Relaxed crystal structures

CuZn(OH)3Cl (P21/m), relaxed in r2SCAN+rVV10:
{"group": "P2_1/m", "cell": {"a": 5.459, "b": 6.34, "c": 5.662, "beta": 91.58}, "sites": [["Cu", "2a", 0, 0, 0], ["Zn", "2e", 0.49, 0.25, 0.0262], ["O", "2e", 0.1363, 0.25, 0.8474], ["O", "4f", 0.3214, 0.5172, 0.1553], ["H", "2e", 0.0991, 0.25, 0.6788], ["H", "4f", 0.309, 0.5481, 0.3226], ["Cl", "2e", 0.7997, 0.25, 0.3586]]}

Cu(OH)Cl (P21/c), relaxed in r2SCAN+rVV10:
{"group": "P2_1/c", "cell": {"a": 6.083, "b": 6.6, "c": 5.539, "beta": 115.78}, "sites": [["Cu", "4e", 0.0283, 0.1167, 0.2489], ["O", "4e", 0.8792, 0.1468, 0.8474], ["Cl", "4e", 0.3151, 0.0896, 0.6813], ["H", "4e", 0.7013, 0.1603, 0.7648]]}

CuCl2 (C2/c), relaxed in r2SCAN+rVV10:
{"group": "C2/c", "cell": {"a": 12.517, "b": 3.653, "c": 5.965, "beta": 112.45}, "sites": [["Cu", "4c", 0.25, 0.25, 0], ["Cl", "8f", 0.3642, 0.6733, 0.2824]]}

CuCl2 (C2/c), relaxed in r2SCAN+rVV10:
{"group": "C2/c", "cell": {"a": 5.774, "b": 3.664, "c": 11.906, "beta": 104.82}, "sites": [["Cu", "4a", 0, 0, 0], ["Cl", "8f", 0.7497, 0.0781, 0.1192]]}

CuCl2 (Cc), relaxed in r2SCAN+rVV10:
{"group": "Cc", "cell": {"a": 3.667, "b": 5.773, "c": 11.725, "beta": 101.31}, "sites": [["Cu", "4a", 0, 0.9243, 0], ["Cl", "4a", 0.1534, 0.6109, 0.1193], ["Cl", "4a", 0.8467, 0.2376, 0.8806]]}

CuCl2 (Pnnm), relaxed in r2SCAN+D4:
{"group": "Pnnm", "cell": {"a": 6.692, "b": 5.859, "c": 3.3}, "sites": [["Cu", "2a", 0, 0, 0], ["Cl", "4g", 0.3701, 0.2797, 0]]}

CuCl2·2H2O (Pmna), relaxed in r2SCAN+rVV10:
{"group": "Pmna", "cell": {"a": 7.978, "b": 3.699, "c": 7.239}, "sites": [["Cu", "2a", 0, 0, 0], ["O", "4e", 0.241, 0, 0], ["Cl", "4h", 0, 0.3887, 0.2458], ["H", "8i", 0.3117, 0.1389, 0.0844]]}
